Relaxed structures from a DFT study of these cases:
- MoCl5 adsorbed on a full inhibitor layer of aniline (bound by aniline → C6H6N* + ½ H2; 4.5 per nm²) on bare TiN(100)
- the reaction MoCl5 → MoCl5* (between the inhibitors) at a full inhibitor layer of aniline (bound by aniline → C6H6N* + ½ H2; 4.5 per nm²) on bare TiN(100)
- the reaction [C6H6N]* + MoCl5 → Cl* + [C6H6N]MoCl4 at a full inhibitor layer of aniline (bound by aniline → C6H6N* + ½ H2; 4.5 per nm²) on bare TiN(100)
- MoCl5 adsorbed on a full inhibitor layer of aniline (bound by aniline → C6H6N* + ½ H2; 4.5 per nm²), less one molecule per cell, on bare TiN(100)
- the reaction MoCl5 → MoCl4* + Cl* at a full inhibitor layer of aniline (bound by aniline → C6H6N* + ½ H2; 4.5 per nm²), less one molecule per cell, on bare TiN(100)

They can include metastable forms and reference structures, such as a clean host or a free molecule. Learned potentials proposed many of the starting structures, and made any amorphous part.

A slab (C42Cl5H42MoN87Ti80, net moment 1.9 μB), relaxed in r2SCAN+rVV10 with the first 80 atoms held:
257
Lattice="13.3585 0 0 0 13.3585 0 0 0 30" pbc="T T F"
N 0 0 6
N 6.679 0 6
Ti 4.676 0.668 6
Ti 11.355 0.668 6
N 2.672 1.336 6
N 9.351 1.336 6
Ti 0.668 2.004 6
Ti 7.347 2.004 6
N 5.343 2.672 6
N 12.023 2.672 6
Ti 3.34 3.34 6
Ti 10.019 3.34 6
N 1.336 4.008 6
N 8.015 4.008 6
Ti 6.011 4.676 6
Ti 12.691 4.676 6
N 4.008 5.343 6
N 10.687 5.343 6
Ti 2.004 6.011 6
Ti 8.683 6.011 6
N 0 6.679 6
N 6.679 6.679 6
Ti 4.676 7.347 6
Ti 11.355 7.347 6
N 2.672 8.015 6
N 9.351 8.015 6
Ti 0.668 8.683 6
Ti 7.347 8.683 6
N 5.343 9.351 6
N 12.023 9.351 6
Ti 3.34 10.019 6
Ti 10.019 10.019 6
N 1.336 10.687 6
N 8.015 10.687 6
Ti 6.011 11.355 6
Ti 12.691 11.355 6
N 4.008 12.023 6
N 10.687 12.023 6
Ti 2.004 12.691 6
Ti 8.683 12.691 6
Ti 0 0 8.112
Ti 6.679 0 8.112
N 4.676 0.668 8.112
N 11.355 0.668 8.112
Ti 2.672 1.336 8.112
Ti 9.351 1.336 8.112
N 0.668 2.004 8.112
N 7.347 2.004 8.112
Ti 5.343 2.672 8.112
Ti 12.023 2.672 8.112
N 3.34 3.34 8.112
N 10.019 3.34 8.112
Ti 1.336 4.008 8.112
Ti 8.015 4.008 8.112
N 6.011 4.676 8.112
N 12.691 4.676 8.112
Ti 4.008 5.343 8.112
Ti 10.687 5.343 8.112
N 2.004 6.011 8.112
N 8.683 6.011 8.112
Ti 0 6.679 8.112
Ti 6.679 6.679 8.112
N 4.676 7.347 8.112
N 11.355 7.347 8.112
Ti 2.672 8.015 8.112
Ti 9.351 8.015 8.112
N 0.668 8.683 8.112
N 7.347 8.683 8.112
Ti 5.343 9.351 8.112
Ti 12.023 9.351 8.112
N 3.34 10.019 8.112
N 10.019 10.019 8.112
Ti 1.336 10.687 8.112
Ti 8.015 10.687 8.112
N 6.011 11.355 8.112
N 12.691 11.355 8.112
Ti 4.008 12.023 8.112
Ti 10.687 12.023 8.112
N 2.004 12.691 8.112
N 8.683 12.691 8.112
Ti 4.683 0.652 10.226
N 9.354 1.33 10.245
Ti 0.675 2.016 10.22
Ti 7.362 1.992 10.229
N 5.342 2.677 10.24
Ti 3.317 3.344 10.225
Ti 9.997 3.351 10.237
N 1.34 4.013 10.249
Ti 6.057 4.697 10.223
Ti 12.722 4.684 10.236
N 4.011 5.344 10.246
Ti 1.969 6.019 10.223
Ti 8.652 6.003 10.227
Ti 4.702 7.336 10.227
Ti 11.384 7.326 10.221
N 2.681 8.012 10.248
N 9.359 8.009 10.243
Ti 0.674 8.675 10.222
Ti 7.348 8.676 10.234
N 5.337 9.358 10.24
N 12.014 9.356 10.238
Ti 3.305 10.032 10.235
Ti 9.979 10.037 10.222
Ti 6.055 11.364 10.229
Ti 12.73 11.352 10.226
N 10.687 12.024 10.249
Ti 1.981 12.689 10.237
Ti 8.646 12.686 10.223
N 6.672 0.004 10.254
N 13.352 0.005 10.251
Ti 11.354 0.668 10.25
N 2.675 1.332 10.251
N 12.019 2.679 10.255
N 8.02 4 10.256
N 10.689 5.34 10.254
N 0.001 6.681 10.252
N 6.682 6.685 10.26
N 1.336 10.683 10.252
N 8.015 10.68 10.251
N 4.009 12.02 10.254
Ti 5.344 2.658 12.215
Ti 4.021 5.351 12.236
Ti 9.348 8.025 12.223
Ti 5.358 9.34 12.222
Ti 12.032 9.359 12.221
Ti 10.685 12.027 12.236
N 4.636 0.675 12.311
Ti 9.34 1.334 12.282
Ti 2.64 1.361 12.296
N 0.658 2.002 12.263
N 7.336 1.988 12.298
Ti 12.056 2.652 12.27
N 3.369 3.343 12.329
N 10.04 3.341 12.324
N 6.015 4.68 12.329
N 12.687 4.68 12.338
Ti 10.699 5.334 12.272
N 2.017 6.029 12.337
N 8.704 6.015 12.333
N 4.664 7.352 12.342
N 11.341 7.368 12.313
Ti 2.661 8.014 12.264
N 0.665 8.667 12.292
N 7.355 8.675 12.336
N 3.354 10.025 12.339
N 10.03 10.018 12.343
N 6.008 11.35 12.318
Ti 3.988 12.03 12.262
N 2.008 12.681 12.325
N 8.684 12.694 12.325
Ti 13.349 13.338 12.31
N 11.348 0.663 12.372
Ti 1.395 4.065 12.439
N 12.674 11.357 12.358
Ti 8.031 3.999 12.504
Ti 6.667 6.668 12.541
Ti 13.319 6.704 12.539
Ti 1.341 10.673 12.503
Ti 6.652 13.342 12.505
Ti 8.046 10.682 12.569
H 9.943 1.923 14.219
H 10.558 6.376 14.297
H 3.259 8.794 14.302
N 6.384 0.091 14.446
H 4.831 4.776 14.433
N 7.989 3.772 14.457
N 1.478 4.076 14.485
N 6.681 6.743 14.522
N 13.223 6.712 14.501
N 1.162 10.462 14.453
N 8.011 10.742 14.506
H 10.036 8.985 14.694
H 5.233 11.043 14.705
H 6.872 0.914 14.792
H 0.809 4.794 14.757
H 0.425 11.038 14.842
H 7.453 11.562 14.76
C 9.161 1.697 14.948
C 1.958 1.752 14.86
H 3.025 1.963 14.877
C 1.049 2.847 14.868
H 7.401 4.463 14.915
H 0.724 7.031 14.945
H 7.339 7.443 14.863
C 1.493 0.45 14.982
H 2.191 12.982 15.029
C 0.117 0.202 15.075
C 2.587 8.615 15.142
C 13.047 2.587 15.18
C 11.019 5.894 15.158
C 12.607 1.287 15.278
C 8.276 2.742 15.308
H 13.098 12.573 15.302
C 5.38 13.103 15.329
H 12.371 3.416 15.368
C 5.09 5.124 15.429
C 12.38 6.133 15.428
C 1.527 9.517 15.374
C 4.835 11.804 15.369
H 9.959 13.12 15.45
H 11.581 1.097 15.56
C 6.07 6.127 15.59
C 9.503 9.167 15.626
C 8.439 10.088 15.643
C 9.288 0.561 15.745
H 9.135 5.231 15.902
H 3.822 7.063 15.941
C 10.189 5.319 16.116
C 2.981 7.713 16.127
H 5.303 1.688 16.243
C 4.917 0.675 16.279
H 3.676 3.812 16.348
C 3.959 11.441 16.391
C 4.456 4.545 16.52
H 3.621 10.417 16.457
C 7.67 2.658 16.579
C 0.875 9.451 16.622
C 12.865 5.73 16.69
H 10.815 7.924 16.775
C 9.961 8.588 16.804
H 0.073 10.149 16.84
C 8.603 0.456 16.943
H 7.042 3.478 16.912
H 0.553 5.894 16.917
C 6.409 6.484 16.913
C 7.825 10.357 16.883
H 6.994 11.055 16.913
H 7.167 7.247 17.072
C 4.027 0.307 17.269
C 10.69 4.905 17.338
C 3.549 12.358 17.347
C 7.837 1.538 17.373
C 2.336 7.675 17.355
C 12.041 5.113 17.615
C 1.282 8.558 17.594
Cl 11.514 11.928 17.563
H 8.73 12.941 17.566
C 4.797 4.92 17.814
H 3.698 1.042 17.994
C 5.783 5.891 17.996
C 9.35 8.873 18.019
C 8.274 9.756 18.047
H 10.049 4.425 18.065
H 2.665 6.982 18.119
H 2.861 12.069 18.133
H 7.353 1.5 18.342
Cl 0.989 1.209 18.57
Cl 11.158 1.724 18.551
H 12.453 4.776 18.559
H 0.779 8.568 18.553
H 4.303 4.47 18.666
H 9.722 8.426 18.933
H 6.064 6.196 18.998
H 7.787 9.991 18.986
Mo 12.575 13.252 19.11
Cl 0.681 11.443 19.599
Cl 11.799 13.259 21.217

A slab (C42Cl5H42MoN87Ti80, net moment 1 μB), relaxed in r2SCAN+rVV10 with the first 80 atoms held:
257
Lattice="13.3585 0 0 0 13.3585 0 0 0 30" pbc="T T F"
N 0 0 6
N 6.679 0 6
Ti 4.676 0.668 6
Ti 11.355 0.668 6
N 2.672 1.336 6
N 9.351 1.336 6
Ti 0.668 2.004 6
Ti 7.347 2.004 6
N 5.343 2.672 6
N 12.023 2.672 6
Ti 3.34 3.34 6
Ti 10.019 3.34 6
N 1.336 4.008 6
N 8.015 4.008 6
Ti 6.011 4.676 6
Ti 12.691 4.676 6
N 4.008 5.343 6
N 10.687 5.343 6
Ti 2.004 6.011 6
Ti 8.683 6.011 6
N 0 6.679 6
N 6.679 6.679 6
Ti 4.676 7.347 6
Ti 11.355 7.347 6
N 2.672 8.015 6
N 9.351 8.015 6
Ti 0.668 8.683 6
Ti 7.347 8.683 6
N 5.343 9.351 6
N 12.023 9.351 6
Ti 3.34 10.019 6
Ti 10.019 10.019 6
N 1.336 10.687 6
N 8.015 10.687 6
Ti 6.011 11.355 6
Ti 12.691 11.355 6
N 4.008 12.023 6
N 10.687 12.023 6
Ti 2.004 12.691 6
Ti 8.683 12.691 6
Ti 0 0 8.112
Ti 6.679 0 8.112
N 4.676 0.668 8.112
N 11.355 0.668 8.112
Ti 2.672 1.336 8.112
Ti 9.351 1.336 8.112
N 0.668 2.004 8.112
N 7.347 2.004 8.112
Ti 5.343 2.672 8.112
Ti 12.023 2.672 8.112
N 3.34 3.34 8.112
N 10.019 3.34 8.112
Ti 1.336 4.008 8.112
Ti 8.015 4.008 8.112
N 6.011 4.676 8.112
N 12.691 4.676 8.112
Ti 4.008 5.343 8.112
Ti 10.687 5.343 8.112
N 2.004 6.011 8.112
N 8.683 6.011 8.112
Ti 0 6.679 8.112
Ti 6.679 6.679 8.112
N 4.676 7.347 8.112
N 11.355 7.347 8.112
Ti 2.672 8.015 8.112
Ti 9.351 8.015 8.112
N 0.668 8.683 8.112
N 7.347 8.683 8.112
Ti 5.343 9.351 8.112
Ti 12.023 9.351 8.112
N 3.34 10.019 8.112
N 10.019 10.019 8.112
Ti 1.336 10.687 8.112
Ti 8.015 10.687 8.112
N 6.011 11.355 8.112
N 12.691 11.355 8.112
Ti 4.008 12.023 8.112
Ti 10.687 12.023 8.112
N 2.004 12.691 8.112
N 8.683 12.691 8.112
Ti 4.713 0.651 10.216
Ti 11.385 0.651 10.226
N 2.677 1.332 10.24
N 9.358 1.331 10.244
Ti 0.649 2.032 10.226
Ti 7.349 2.014 10.224
N 5.336 2.68 10.237
Ti 3.312 3.36 10.221
Ti 10.007 3.352 10.232
N 1.339 4.007 10.249
Ti 6.056 4.683 10.218
Ti 12.725 4.666 10.235
N 4.008 5.344 10.235
Ti 1.953 6.002 10.211
Ti 8.63 5.996 10.227
Ti 4.72 7.321 10.211
Ti 11.391 7.338 10.228
N 2.675 8.008 10.233
N 9.36 8.01 10.247
Ti 0.643 8.69 10.232
Ti 7.355 8.688 10.219
N 5.342 9.357 10.236
Ti 3.32 10.034 10.206
Ti 10.012 10.052 10.236
Ti 6.057 11.368 10.211
N 4.011 12.024 10.228
Ti 1.966 12.676 10.206
Ti 8.646 12.679 10.239
N 6.683 0.009 10.251
N 12.011 2.676 10.263
N 8.02 4.003 10.254
N 10.684 5.348 10.253
N 6.682 6.685 10.254
N 13.355 6.678 10.259
N 12.01 9.356 10.275
N 1.331 10.677 10.259
N 8.021 10.683 10.254
N 10.686 12.029 10.278
N 0.001 13.356 10.268
Ti 12.703 11.346 10.374
Ti 2.68 1.342 12.219
Ti 9.339 1.358 12.223
Ti 5.349 2.666 12.222
Ti 4.008 5.348 12.222
Ti 10.669 5.345 12.239
Ti 2.688 8.022 12.196
Ti 9.331 8.019 12.224
Ti 5.347 9.342 12.219
Ti 4.016 12.023 12.209
N 4.667 0.675 12.323
N 11.358 0.681 12.277
N 0.682 2.015 12.261
N 7.351 2.009 12.302
N 3.353 3.337 12.332
N 9.994 3.348 12.325
N 5.989 4.675 12.323
N 12.694 4.676 12.331
N 2.038 6.031 12.312
N 11.34 7.324 12.335
N 4.665 7.359 12.311
N 0.682 8.665 12.3
N 7.347 8.68 12.296
N 3.363 10.003 12.287
N 9.993 10.017 12.326
N 5.987 11.355 12.32
N 2.05 12.674 12.291
N 8.652 12.716 12.318
Ti 0.049 0.013 12.425
Ti 12.028 2.664 12.438
N 8.681 6.025 12.361
Ti 12.001 9.306 12.399
N 12.7 11.348 12.407
Ti 10.659 12.054 12.415
Ti 0.011 6.65 12.543
Ti 6.639 6.694 12.537
Ti 1.377 10.68 12.481
Ti 6.638 0.022 12.564
Ti 1.398 3.981 12.58
Ti 8.006 3.99 12.586
Ti 7.99 10.663 12.556
H 3.85 6.411 14.361
H 4.036 10.713 14.355
N 6.577 0.146 14.519
N 1.461 3.853 14.491
N 7.812 3.949 14.526
N 0.153 6.72 14.501
N 6.532 6.799 14.501
N 7.839 10.622 14.495
H 11.348 5.162 14.631
H 9.121 8.261 14.553
H 0.852 9.441 14.605
N 1.355 10.33 14.565
Mo 12.855 11.487 14.569
H 3.86 13.346 14.562
H 9.419 1.806 14.721
Cl 11.929 2.575 14.713
H 4.096 3.388 14.695
H 0.476 3.968 14.746
Cl 0.628 0.232 14.765
H 7.518 0.38 14.843
H 7.225 4.755 14.755
H 1.01 7.199 14.769
Cl 11.853 9.293 14.806
H 7.351 11.479 14.766
Cl 10.559 12.385 14.782
H 7.437 7.08 14.878
C 3.713 10.393 15.335
C 4.261 6.486 15.364
C 4.34 0.003 15.535
C 5.632 6.724 15.549
C 8.944 8.716 15.529
C 5.735 0.121 15.627
C 3.553 3.326 15.632
C 2.165 3.535 15.635
C 11.699 5.531 15.589
C 12.83 6.354 15.639
C 8.295 9.954 15.606
C 2.358 10.203 15.588
C 9.022 2.169 15.665
C 8.17 3.281 15.677
H 5.715 10.33 16.086
H 2.358 6.127 16.258
C 4.669 10.183 16.32
C 3.399 6.356 16.44
H 9.958 7.137 16.545
H 2.482 13.15 16.573
H 10.258 4.384 16.669
C 11.092 5.067 16.747
C 9.434 8.076 16.654
C 3.554 13.257 16.673
H 10.199 0.785 16.793
C 9.489 1.602 16.842
H 5.309 2.942 16.784
C 4.239 3.105 16.812
C 6.293 0.188 16.918
C 1.488 3.467 16.868
H 0.412 3.61 16.885
C 7.729 3.742 16.935
C 13.267 6.772 16.914
C 6.084 6.851 16.879
C 1.983 9.791 16.871
C 8.144 10.511 16.892
H 7.362 0.332 17.017
H 7.053 4.589 16.974
H 0.759 7.442 16.981
H 7.644 11.469 16.986
Cl 12.782 11.625 16.958
H 7.132 7.065 17.056
H 0.935 9.648 17.091
C 4.284 9.814 17.595
C 3.868 6.449 17.741
C 5.22 6.7 17.948
C 9.285 8.648 17.91
C 2.934 9.62 17.865
C 4.128 13.274 17.935
C 5.505 0.076 18.049
C 3.565 3.077 18.027
C 2.184 3.247 18.044
C 11.555 5.464 17.995
C 8.634 9.874 18.017
C 9.069 2.091 18.075
C 8.168 3.152 18.108
C 12.637 6.338 18.065
H 5.032 9.666 18.365
H 3.189 6.32 18.575
H 9.688 8.151 18.783
H 3.504 13.178 18.815
H 4.111 2.907 18.946
H 11.075 5.097 18.894
H 2.614 9.322 18.857
H 5.975 0.119 19.026
H 9.437 1.645 18.99
H 1.64 3.21 18.981
H 13.003 6.678 19.028
H 5.61 6.788 18.957
H 8.528 10.353 18.983
H 7.812 3.539 19.056
